Relaxed structures from a DFT study of these cases:
- W on Ga's site with added F near the interface of amorphous Al2O3 on amorphous InGaZnO4
- W on Ga's site near the interface of amorphous Al2O3 on amorphous InGaZnO4

They can include metastable forms and reference structures, such as a clean host or a free molecule. Learned potentials proposed many of the starting structures, and made any amorphous part.

A periodic cell (Al52FGa19In20O158WZn20, charge +1, net moment 1 μB), relaxed in r2SCAN:
271
Lattice="11 0 0 0 11 0 0 0 25.6374" pbc="T T T"
Ga 8.264 3.757 0.33
O 7.619 9.486 0.251
O 0.292 9.923 0.264
Zn 6.986 0.295 0.445
In 2.579 3.942 0.486
Zn 3.65 0.514 0.561
O 5.697 7.223 0.727
Ga 5.708 5.315 1.102
In 10.936 6.116 1.145
In 3.523 7.465 1.139
In 9.441 9.038 1.142
O 5.95 3.259 1.166
O 8.953 5.303 1.15
O 1.36 7.712 1.151
O 3.85 5.37 1.345
O 3.424 9.73 1.381
O 3.174 2.177 1.526
O 9.047 2.592 1.562
Zn 10.941 2.843 1.65
O 0.519 0.957 1.775
Zn 1.57 9.655 1.813
O 5.733 0.345 1.945
O 0.912 4.415 2.144
Ga 5.84 2.063 2.505
O 9.774 7.449 2.622
O 8.991 10.44 2.638
O 6.381 5.532 2.918
Zn 8.502 5.746 3.043
In 4.678 9.902 3.067
Ga 10.555 0.239 3.155
O 4.222 7.803 3.217
Ga 2.9 1.844 3.28
Zn 8.772 2.727 3.46
O 0.609 9.659 3.546
O 1.313 6.636 3.729
O 7.105 1.851 3.835
O 4.613 2.546 3.841
O 3.18 0.134 3.903
Ga 1.4 4.76 3.889
Zn 5.038 4.564 3.997
Ga 0.008 7.878 3.958
O 6.385 9.373 4.1
O 1.635 2.715 4.234
In 6.118 7.333 4.231
O 9.208 4.37 4.299
O 9.954 1.365 4.448
In 7.819 10.864 4.424
O 3.218 4.942 4.535
Zn 3.071 6.996 4.585
Zn 1.981 10.122 4.934
O 7.947 6.771 5.08
Ga 5.675 2.074 5.442
Zn 10.849 2.721 5.588
O 6.137 3.913 5.606
O 0.747 4.568 5.689
O 4.923 6.672 5.844
O 10.855 7.847 5.801
O 2.575 8.527 5.815
O 6.655 0.666 6.035
In 2.662 3.495 6.039
In 8.186 4.841 6.023
O 8.919 10.006 5.986
O 4.024 1.831 6.446
In 8.863 8.009 6.65
O 0.973 10.511 6.646
Zn 0.411 6.069 6.784
O 1.291 2.274 7.101
Zn 5.418 5.052 7.067
Zn 2.466 0.653 7.171
O 9.587 2.388 7.156
Ga 0.999 8.692 7.189
In 10.019 0.222 7.306
O 9.543 5.998 7.329
In 3.927 7.83 7.295
O 3.748 4.047 7.742
O 4.626 9.779 7.679
In 6.597 10.503 7.73
O 1.795 7.079 7.85
O 7.165 8.429 7.841
O 7.287 4.566 7.987
O 10.34 8.797 8.318
Ga 4.29 2.331 8.388
In 7.953 2.521 8.52
O 4.712 6.196 8.548
O 8.35 0.241 8.641
O 6.012 1.726 8.554
In 0.313 2.949 8.808
O 3.207 0.896 8.959
Zn 8.875 5.359 9.015
O 2.234 9.459 9.174
O 10.902 0.904 9.349
In 6.393 7.207 9.304
Ga 3.436 4.946 9.426
Ga 4.02 10.102 9.428
O 9.529 3.683 9.665
O 1.623 4.375 9.656
Zn 1.794 7.695 9.79
Zn 1.578 0.163 10.043
Ga 9.886 8.043 9.962
O 4.678 8.332 10.003
O 4.284 3.325 10.143
O 8.354 6.9 10.115
O 5.354 10.775 10.512
In 9.271 0.287 10.588
Zn 5.91 1.593 10.595
O 0.219 6.982 10.632
O 7.811 1.863 10.717
O 3.018 6.391 10.78
O 9.322 9.327 11.222
O 5.778 6.311 11.332
O 1.977 1.521 11.468
Ga 3.372 2.677 11.639
In 1.146 5.255 11.574
F 0.823 10.058 11.555
In 9.07 3.138 11.735
W 4.408 7.509 11.716
Zn 7.75 6.549 12.013
O 3.359 9.22 11.97
O 10.947 3.664 12.276
O 4.84 1.671 12.406
O 5.802 8.55 12.445
Zn 5.067 10.482 12.407
O 9.964 1.142 12.544
O 2.847 4.172 12.519
O 8.149 4.791 12.498
Ga 0.815 1.409 12.881
Ga 9.753 9.02 13.003
Ga 1.944 9.441 13.102
O 8.289 7.873 13.34
O 3.733 7.011 13.361
O 0.453 8.349 13.457
O 0.555 5.677 13.605
Zn 4.075 4.948 13.683
Ga 5.84 2.304 13.796
O 7.688 2.37 13.788
O 1.464 10.998 13.928
O 5.817 4.136 14.002
Ga 6.749 8.64 14.03
Al 0.033 4.077 14.094
Al 7.725 4.256 14.11
O 6.249 10.44 14.117
O 0.88 2.54 14.307
O 9.471 10.089 14.488
Al 0.555 7.042 14.644
In 9.243 1.207 14.768
O 9.399 3.882 14.854
O 2.97 9.21 14.861
O 7.461 5.736 15.1
Al 3.637 7.597 15.319
O 5.691 7.738 15.329
O 5.311 1.658 15.461
O 4.109 5.804 15.514
O 1.965 6.839 15.616
Al 1.958 10.512 15.613
Al 6.154 0.123 15.742
O 10.16 7.338 15.665
O 3.046 3.518 15.777
Al 5.83 5.823 15.888
Al 1.368 2.576 16.046
O 0.64 4.348 16.029
Al 9.804 9.118 15.961
Al 2.391 5.149 16.114
O 7.827 0.423 16.236
Al 8.589 6.634 16.165
O 2.268 1.09 16.281
O 8.129 8.443 16.287
O 0.431 9.781 16.326
O 10.502 1.958 16.455
Al 4.548 2.929 16.49
Al 9.798 3.659 16.682
O 5.744 4.232 16.83
O 5.477 9.891 16.808
Al 6.49 8.371 16.976
O 8.924 5.227 17.221
O 8.066 2.895 17.252
O 3.905 7.778 17.289
O 6.719 6.538 17.387
O 2.693 10.227 17.599
Al 7.288 4.398 17.668
Al 7.899 1.245 17.804
O 2.472 5.311 17.864
Al 4.153 9.409 17.872
O 4.248 2.076 17.967
O 1.516 2.674 18.026
Al 0.938 9.669 18.041
Al 2.602 1.142 18.128
Al 2.715 6.97 18.36
O 10.313 3.597 18.503
O 1.353 8.039 18.529
O 6.458 0.635 18.63
O 10.18 9.19 18.571
Al 10.879 1.873 18.654
Al 1.13 4.383 18.674
O 6.739 8.624 18.731
O 0.877 0.291 18.804
O 9.32 0.902 18.774
O 0.107 5.838 18.892
Al 9.452 5.145 19.227
Al 7.205 6.904 19.181
O 8.941 6.942 19.329
Al 10.697 7.535 19.282
O 7.475 4.845 19.358
Al 5.098 1.615 19.481
O 4.525 9.425 19.639
Al 9.466 10.383 19.667
Al 6.358 10.076 19.814
O 3.312 0.945 19.86
O 3.443 6.822 19.956
O 0.453 1.989 20.433
O 6.002 2.894 20.426
O 1.872 4.307 20.35
O 5.94 6.484 20.354
O 7.978 10.266 20.512
Al 0.969 0.264 20.709
Al 6.154 4.71 20.797
Al 4.827 7.841 20.773
O 2.051 9.81 20.836
O 5.552 0.453 20.868
O 9.783 4.791 20.941
Al 3.724 10.546 20.928
O 0.116 7.551 21.006
Al 2.938 5.547 21.064
O 10.437 10.444 21.088
Al 1.297 3.057 21.487
O 6.181 8.876 21.461
O 4.375 4.656 21.612
Al 6.617 1.75 21.807
Al 0.051 5.859 21.826
Al 1.663 8.237 21.796
O 3.601 8.286 22.04
Al 7.601 9.677 22.134
O 8.296 2.408 22.226
O 1.815 6.334 22.169
O 7.205 4.936 22.291
Al 8.89 4.274 22.396
O 1.007 0.548 22.512
O 2.707 2.526 22.493
O 0.419 4.017 22.644
O 3.849 10.972 22.713
Al 4.149 3.463 22.905
Al 10.616 10.3 22.877
O 6.979 0.157 22.976
O 9.059 9.123 22.985
O 5.648 2.551 23.074
O 9.77 6.008 23.087
Al 2.478 0.917 23.294
O 0.767 8.92 23.291
O 5.027 6.467 23.612
Al 6.587 5.806 23.715
Al 4.126 7.92 23.671
Al 5.34 10.826 23.661
Al 8.759 1.797 23.842
Al 9.259 7.519 23.782
O 10.015 0.568 24.18
O 9.323 3.596 24.21
O 7.567 7.212 24.222
Al 0.11 3.936 24.343
O 5.353 9.15 24.268
O 4.074 3.549 24.671
O 2.796 7.99 24.777
O 2.158 0.544 24.938
Al 5.73 2.716 24.962
Al 1.038 8.408 25.027
O 5.194 0.898 25.052
O 7.513 1.995 25.106
O 6.697 4.647 25.083
O 1.007 5.155 25.209
O 10.256 7.679 25.247
Al 6.548 8.255 25.249
O 0.578 2.574 25.357
Al 0.475 0.74 25.518

A periodic cell (Al52FGa19In20O158WZn20, charge +2), relaxed in r2SCAN:
271
Lattice="11 0 0 0 11 0 0 0 25.6374" pbc="T T T"
Ga 8.277 3.755 0.326
O 7.621 9.482 0.268
O 0.287 9.922 0.282
Zn 6.98 0.289 0.438
In 2.593 3.946 0.487
Zn 3.643 0.506 0.556
O 5.703 7.23 0.745
Ga 5.72 5.322 1.1
In 10.936 6.116 1.131
In 3.529 7.465 1.149
In 9.442 9.029 1.147
O 5.946 3.264 1.166
O 8.96 5.296 1.171
O 1.363 7.708 1.16
O 3.862 5.369 1.365
O 3.427 9.731 1.401
O 3.178 2.171 1.53
O 9.07 2.586 1.556
Zn 10.963 2.854 1.648
O 0.529 0.963 1.789
Zn 1.572 9.649 1.815
O 5.75 0.332 1.962
O 0.917 4.434 2.153
Ga 5.821 2.061 2.491
O 9.788 7.443 2.64
O 9.002 10.42 2.662
O 6.395 5.543 2.925
Zn 8.519 5.74 3.059
In 4.681 9.905 3.083
Ga 10.563 0.24 3.156
O 4.237 7.809 3.236
Ga 2.886 1.84 3.282
Zn 8.77 2.723 3.438
O 0.615 9.662 3.553
O 7.1 1.873 3.812
O 4.604 2.554 3.834
O 1.351 6.665 3.759
O 3.181 0.138 3.926
Ga 1.419 4.788 3.886
Zn 5.034 4.573 3.969
Ga 0.023 7.881 3.97
O 1.624 2.722 4.234
In 6.133 7.338 4.24
O 6.376 9.388 4.156
O 9.225 4.34 4.316
In 7.816 10.893 4.401
O 9.933 1.331 4.472
O 3.229 4.949 4.542
Zn 3.098 7.017 4.623
Zn 1.984 10.097 4.936
O 7.966 6.755 5.08
Ga 5.658 2.099 5.425
Zn 10.83 2.755 5.558
O 6.135 3.931 5.593
O 0.751 4.593 5.678
O 4.925 6.684 5.847
O 10.885 7.886 5.819
O 2.603 8.553 5.876
O 6.674 0.727 6.019
In 2.651 3.515 6.035
In 8.196 4.822 6.023
O 8.768 10.005 6.084
O 4.007 1.844 6.425
O 0.939 10.526 6.623
In 8.917 7.967 6.661
Zn 0.457 6.103 6.783
Zn 2.422 0.689 7.12
O 1.264 2.302 7.084
O 9.572 2.389 7.139
Zn 5.428 5.049 7.062
In 10.014 0.235 7.282
O 9.58 5.963 7.32
In 3.957 7.815 7.337
Ga 1.07 8.732 7.287
In 6.729 10.394 7.567
O 3.748 4.044 7.739
O 4.734 9.756 7.665
O 7.21 8.333 7.842
O 1.832 7.054 7.872
O 7.311 4.536 7.965
O 10.36 8.781 8.337
Ga 4.287 2.314 8.361
O 6.006 1.737 8.548
In 7.943 2.49 8.512
O 8.351 0.227 8.633
O 4.762 6.173 8.55
In 0.296 2.947 8.801
O 3.194 0.871 8.894
Zn 8.88 5.338 9.003
O 2.225 9.446 9.037
O 10.906 0.897 9.313
Ga 3.438 4.919 9.419
In 6.391 7.225 9.357
Ga 4.049 10.108 9.369
O 1.613 4.338 9.648
O 9.511 3.654 9.663
Zn 1.836 7.721 9.844
Zn 1.595 0.159 10.003
Ga 9.899 8.024 9.977
O 4.679 8.358 9.978
O 4.278 3.29 10.138
O 8.378 6.868 10.109
In 9.296 0.271 10.572
Zn 5.888 1.635 10.566
O 0.249 6.984 10.636
O 5.184 10.863 10.601
O 7.803 1.827 10.713
O 3.048 6.306 10.741
O 9.265 9.311 11.205
O 5.81 6.417 11.332
O 1.986 1.499 11.447
F 0.723 10.113 11.488
Ga 3.369 2.663 11.645
In 1.139 5.228 11.561
In 9.05 3.108 11.745
W 4.321 7.516 11.728
O 3.009 8.914 11.76
Zn 7.736 6.527 12.011
O 10.941 3.633 12.265
O 9.948 1.127 12.512
O 4.859 1.733 12.456
O 2.823 4.145 12.529
O 8.147 4.779 12.491
O 5.554 8.685 12.533
Zn 5.216 10.648 12.479
Ga 0.797 1.411 12.847
Ga 9.661 9.034 13.005
Ga 1.835 9.406 13.06
O 8.174 7.915 13.291
O 3.745 6.932 13.363
O 0.352 8.336 13.435
O 0.527 5.669 13.58
Zn 4.031 4.897 13.73
O 7.695 2.385 13.792
Ga 5.851 2.352 13.851
O 1.457 10.984 13.879
O 5.823 4.181 14.047
Ga 6.661 8.649 14.035
Al 0.031 4.065 14.09
Al 7.746 4.278 14.12
O 6.307 10.482 14.153
O 0.851 2.511 14.3
O 9.447 10.102 14.492
Al 0.512 7.032 14.629
In 9.239 1.214 14.79
O 2.944 9.183 14.785
O 9.401 3.884 14.857
O 7.473 5.756 15.098
Al 3.613 7.584 15.324
O 5.659 7.73 15.332
O 5.323 1.671 15.492
O 4.091 5.798 15.543
O 1.938 6.829 15.584
Al 1.957 10.503 15.573
O 10.132 7.341 15.663
Al 6.172 0.142 15.79
O 3.043 3.515 15.76
Al 5.825 5.8 15.868
Al 1.36 2.565 16.038
O 0.639 4.34 16.006
Al 9.787 9.125 15.969
Al 2.373 5.146 16.114
Al 8.567 6.646 16.2
O 7.846 0.431 16.267
O 2.263 1.079 16.255
O 8.109 8.456 16.289
O 0.431 9.777 16.298
O 10.497 1.959 16.459
Al 4.537 2.937 16.51
Al 9.796 3.662 16.689
O 5.741 4.231 16.842
O 5.467 9.886 16.805
Al 6.476 8.365 16.98
O 8.925 5.226 17.23
O 8.067 2.901 17.262
O 3.879 7.782 17.282
O 6.726 6.534 17.378
O 2.69 10.224 17.577
Al 7.284 4.402 17.679
Al 7.902 1.258 17.831
O 2.458 5.31 17.861
Al 4.144 9.406 17.877
O 4.233 2.075 17.975
O 1.516 2.669 18.012
Al 0.934 9.67 18.017
Al 2.595 1.131 18.118
Al 2.703 6.968 18.366
O 10.32 3.599 18.505
O 1.345 8.045 18.524
O 10.171 9.195 18.545
O 6.449 0.637 18.627
Al 10.882 1.872 18.657
Al 1.129 4.378 18.684
O 6.721 8.616 18.734
O 0.878 0.285 18.794
O 9.323 0.911 18.793
O 0.11 5.84 18.902
Al 9.453 5.15 19.228
Al 7.201 6.902 19.187
O 8.939 6.949 19.32
Al 10.694 7.54 19.279
O 7.472 4.852 19.365
Al 5.088 1.615 19.487
O 4.518 9.424 19.642
Al 9.466 10.379 19.663
Al 6.352 10.073 19.817
O 3.304 0.936 19.859
O 3.437 6.82 19.956
O 0.462 1.984 20.428
O 5.998 2.895 20.43
O 1.878 4.299 20.353
O 5.936 6.485 20.361
O 7.976 10.259 20.506
Al 0.973 0.258 20.704
Al 6.151 4.711 20.806
Al 4.822 7.841 20.775
O 2.054 9.805 20.844
O 5.55 0.454 20.871
O 9.778 4.797 20.942
Al 3.722 10.545 20.932
O 0.11 7.558 21.006
Al 2.936 5.545 21.068
O 10.44 10.435 21.082
Al 1.299 3.05 21.49
O 6.175 8.88 21.465
O 4.375 4.66 21.624
Al 6.617 1.752 21.809
Al 0.045 5.864 21.822
Al 1.661 8.234 21.798
O 3.599 8.274 22.048
Al 7.601 9.677 22.133
O 8.298 2.41 22.232
O 1.806 6.33 22.169
O 7.206 4.935 22.299
Al 8.893 4.273 22.399
O 1.004 0.547 22.51
O 2.707 2.524 22.504
O 0.408 4.007 22.641
O 3.849 10.97 22.718
Al 4.149 3.461 22.91
Al 10.616 10.298 22.873
O 6.983 0.158 22.979
O 9.059 9.125 22.986
O 5.648 2.547 23.08
O 9.773 6.007 23.093
Al 2.474 0.91 23.295
O 0.766 8.918 23.298
O 5.031 6.468 23.644
Al 6.593 5.808 23.721
Al 4.128 7.922 23.679
Al 5.342 10.827 23.661
Al 8.759 1.793 23.846
Al 9.262 7.521 23.782
O 10.018 0.566 24.187
O 9.328 3.593 24.222
O 7.573 7.214 24.231
Al 0.118 3.928 24.342
O 5.355 9.154 24.276
O 4.081 3.552 24.677
O 2.801 7.997 24.791
O 2.152 0.529 24.939
Al 5.733 2.714 24.965
Al 1.042 8.411 25.032
O 5.197 0.894 25.062
O 7.515 1.995 25.114
O 6.711 4.654 25.095
O 1.016 5.148 25.211
O 10.257 7.677 25.254
Al 6.549 8.255 25.253
O 0.59 2.571 25.364
Al 0.472 0.738 25.519

A periodic cell (Al52FGa19In20O158WZn20, charge +1, net moment 1 μB), relaxed in r2SCAN:
271
Lattice="11 0 0 0 11 0 0 0 25.6374" pbc="T T T"
Ga 8.271 3.76 0.329
O 7.624 9.486 0.253
O 0.295 9.923 0.268
Zn 6.988 0.294 0.446
In 2.586 3.945 0.485
Zn 3.652 0.509 0.564
O 5.7 7.223 0.726
Ga 5.716 5.316 1.101
In 10.937 6.118 1.14
In 3.527 7.465 1.145
O 1.364 7.71 1.148
In 9.445 9.034 1.143
O 5.949 3.259 1.157
O 8.956 5.301 1.163
O 3.857 5.37 1.346
O 3.428 9.726 1.386
O 3.175 2.175 1.524
O 9.065 2.588 1.548
Zn 10.956 2.851 1.649
O 0.527 0.962 1.778
Zn 1.574 9.648 1.815
O 5.731 0.34 1.944
O 0.921 4.427 2.139
Ga 5.828 2.063 2.493
O 9.785 7.449 2.628
O 8.999 10.439 2.635
O 6.389 5.53 2.915
Zn 8.516 5.746 3.062
In 4.678 9.901 3.076
Ga 10.564 0.24 3.154
O 4.229 7.802 3.224
Ga 2.889 1.845 3.279
Zn 8.774 2.72 3.44
O 0.611 9.659 3.545
O 1.333 6.655 3.732
O 7.106 1.863 3.808
O 4.606 2.552 3.829
O 3.173 0.134 3.903
Ga 1.412 4.779 3.881
Zn 5.039 4.57 3.989
Ga 0.014 7.879 3.969
O 6.392 9.368 4.097
O 1.625 2.728 4.225
In 6.13 7.328 4.234
O 9.234 4.343 4.303
In 7.816 10.876 4.397
O 9.942 1.341 4.461
O 3.225 4.951 4.534
Zn 3.083 7.009 4.606
Zn 1.982 10.106 4.936
O 7.968 6.747 5.064
Ga 5.653 2.086 5.427
Zn 10.825 2.76 5.56
O 6.135 3.915 5.598
O 0.752 4.595 5.676
O 4.932 6.672 5.846
O 10.874 7.874 5.815
O 2.592 8.54 5.848
O 6.631 0.675 5.99
In 2.65 3.518 6.037
In 8.2 4.814 6.022
O 8.809 10.006 6.046
O 3.999 1.839 6.42
O 0.943 10.519 6.624
In 8.893 7.979 6.654
Zn 0.437 6.094 6.787
Zn 2.421 0.683 7.126
O 1.26 2.3 7.078
O 9.559 2.406 7.131
Zn 5.433 5.05 7.071
In 10.007 0.246 7.273
O 9.564 5.971 7.321
In 3.945 7.817 7.315
Ga 1.04 8.722 7.263
In 6.676 10.435 7.617
O 3.753 4.037 7.744
O 4.686 9.763 7.673
O 7.188 8.367 7.836
O 1.817 7.064 7.867
O 7.29 4.55 7.978
O 10.349 8.78 8.334
Ga 4.282 2.307 8.357
O 6.002 1.712 8.529
In 7.937 2.505 8.514
O 8.346 0.241 8.628
O 4.735 6.181 8.557
In 0.296 2.956 8.797
O 3.179 0.884 8.906
Zn 8.868 5.347 9.003
O 2.213 9.452 9.082
O 10.895 0.909 9.326
In 6.389 7.218 9.338
Ga 3.446 4.921 9.425
Ga 4.022 10.11 9.386
O 9.512 3.668 9.666
O 1.629 4.34 9.661
Zn 1.819 7.707 9.823
Zn 1.575 0.163 10.013
Ga 9.893 8.027 9.975
O 4.687 8.365 9.997
O 4.294 3.284 10.148
O 8.37 6.877 10.117
In 9.277 0.277 10.573
Zn 5.875 1.65 10.564
O 0.242 6.987 10.649
O 5.192 10.868 10.588
O 7.788 1.842 10.721
O 3.043 6.328 10.758
O 9.269 9.315 11.213
O 5.801 6.406 11.351
O 1.982 1.498 11.464
F 0.725 10.116 11.523
Ga 3.365 2.663 11.649
In 1.138 5.234 11.564
In 9.056 3.121 11.732
W 4.329 7.527 11.721
O 3.067 8.979 11.803
Zn 7.734 6.531 12.008
O 10.944 3.638 12.274
O 9.94 1.141 12.544
O 4.846 1.723 12.47
O 2.831 4.154 12.528
O 8.154 4.783 12.502
O 5.597 8.677 12.523
Zn 5.207 10.63 12.466
Ga 0.794 1.412 12.861
Ga 9.676 9.027 13.002
Ga 1.847 9.42 13.071
O 8.197 7.898 13.311
O 3.742 6.965 13.377
O 0.37 8.338 13.45
O 0.541 5.667 13.594
Zn 4.049 4.936 13.697
O 7.683 2.39 13.813
Ga 5.839 2.356 13.853
O 1.446 10.988 13.903
Ga 6.677 8.646 14.029
Al 0.035 4.065 14.092
O 5.82 4.189 14.055
Al 7.75 4.271 14.124
O 6.309 10.478 14.154
O 0.871 2.522 14.307
O 9.45 10.092 14.494
Al 0.525 7.032 14.636
In 9.239 1.209 14.778
O 2.949 9.193 14.81
O 9.409 3.882 14.863
O 7.481 5.744 15.111
Al 3.619 7.584 15.311
O 5.673 7.725 15.334
O 5.322 1.668 15.5
O 4.094 5.795 15.539
O 1.945 6.831 15.599
Al 1.953 10.503 15.586
O 10.142 7.336 15.67
Al 6.176 0.139 15.785
O 3.043 3.511 15.78
Al 5.827 5.791 15.862
Al 1.366 2.566 16.046
O 0.642 4.34 16.026
Al 9.792 9.119 15.963
Al 2.382 5.145 16.116
Al 8.577 6.641 16.2
O 7.849 0.43 16.267
O 2.264 1.077 16.27
O 8.121 8.447 16.305
O 0.429 9.775 16.314
O 10.503 1.957 16.465
Al 4.538 2.933 16.517
Al 9.803 3.66 16.69
O 5.74 4.228 16.848
O 5.474 9.885 16.806
Al 6.478 8.358 16.977
O 8.932 5.226 17.237
O 8.069 2.903 17.265
O 3.89 7.78 17.284
O 6.726 6.525 17.383
O 2.692 10.222 17.593
Al 7.287 4.406 17.676
Al 7.905 1.258 17.828
O 2.465 5.309 17.865
Al 4.15 9.405 17.874
O 4.235 2.071 17.983
O 1.519 2.667 18.023
Al 0.936 9.666 18.03
Al 2.596 1.129 18.127
Al 2.711 6.968 18.362
O 10.322 3.597 18.509
O 1.349 8.039 18.527
O 6.453 0.635 18.628
O 10.178 9.192 18.566
Al 10.883 1.871 18.655
Al 1.131 4.379 18.68
O 6.723 8.612 18.733
O 0.877 0.285 18.8
O 9.323 0.91 18.795
O 0.111 5.838 18.903
Al 9.454 5.146 19.23
Al 7.203 6.899 19.186
O 8.94 6.945 19.327
Al 10.696 7.537 19.284
O 7.475 4.847 19.366
Al 5.091 1.609 19.49
O 4.521 9.421 19.641
Al 9.469 10.381 19.669
Al 6.355 10.07 19.816
O 3.303 0.933 19.868
O 3.442 6.82 19.955
O 0.46 1.984 20.432
O 6.003 2.889 20.429
O 1.878 4.3 20.351
O 5.938 6.48 20.359
O 7.978 10.257 20.507
Al 0.974 0.26 20.708
Al 6.154 4.706 20.802
Al 4.827 7.838 20.773
O 2.049 9.801 20.838
O 5.553 0.448 20.87
O 9.782 4.791 20.943
Al 3.72 10.536 20.933
O 0.112 7.552 21.009
Al 2.94 5.543 21.064
O 10.439 10.443 21.089
Al 1.301 3.051 21.489
O 6.181 8.873 21.461
O 4.377 4.653 21.612
Al 6.62 1.746 21.809
Al 0.05 5.858 21.825
Al 1.661 8.234 21.798
O 3.602 8.284 22.041
Al 7.603 9.673 22.133
O 8.299 2.406 22.228
O 1.814 6.331 22.166
O 7.207 4.934 22.294
Al 8.892 4.273 22.399
O 1.012 0.546 22.511
O 2.711 2.523 22.497
O 0.42 4.014 22.641
O 3.851 10.968 22.716
Al 4.152 3.461 22.906
Al 10.619 10.3 22.878
O 6.981 0.154 22.974
O 9.061 9.123 22.983
O 5.65 2.548 23.074
O 9.771 6.007 23.088
Al 2.481 0.914 23.296
O 0.769 8.918 23.293
O 5.03 6.465 23.611
Al 6.59 5.807 23.716
Al 4.13 7.92 23.672
Al 5.343 10.825 23.661
Al 8.764 1.797 23.845
Al 9.262 7.52 23.782
O 10.02 0.568 24.181
O 9.328 3.595 24.211
O 7.57 7.214 24.222
Al 0.116 3.933 24.342
O 5.357 9.149 24.268
O 4.079 3.551 24.67
O 2.801 7.991 24.778
O 2.161 0.538 24.939
Al 5.733 2.714 24.961
Al 1.044 8.409 25.029
O 5.196 0.897 25.052
O 7.516 1.994 25.106
O 6.707 4.651 25.084
O 1.011 5.155 25.205
O 10.258 7.679 25.247
Al 6.552 8.257 25.25
O 0.587 2.572 25.355
Al 0.48 0.739 25.521
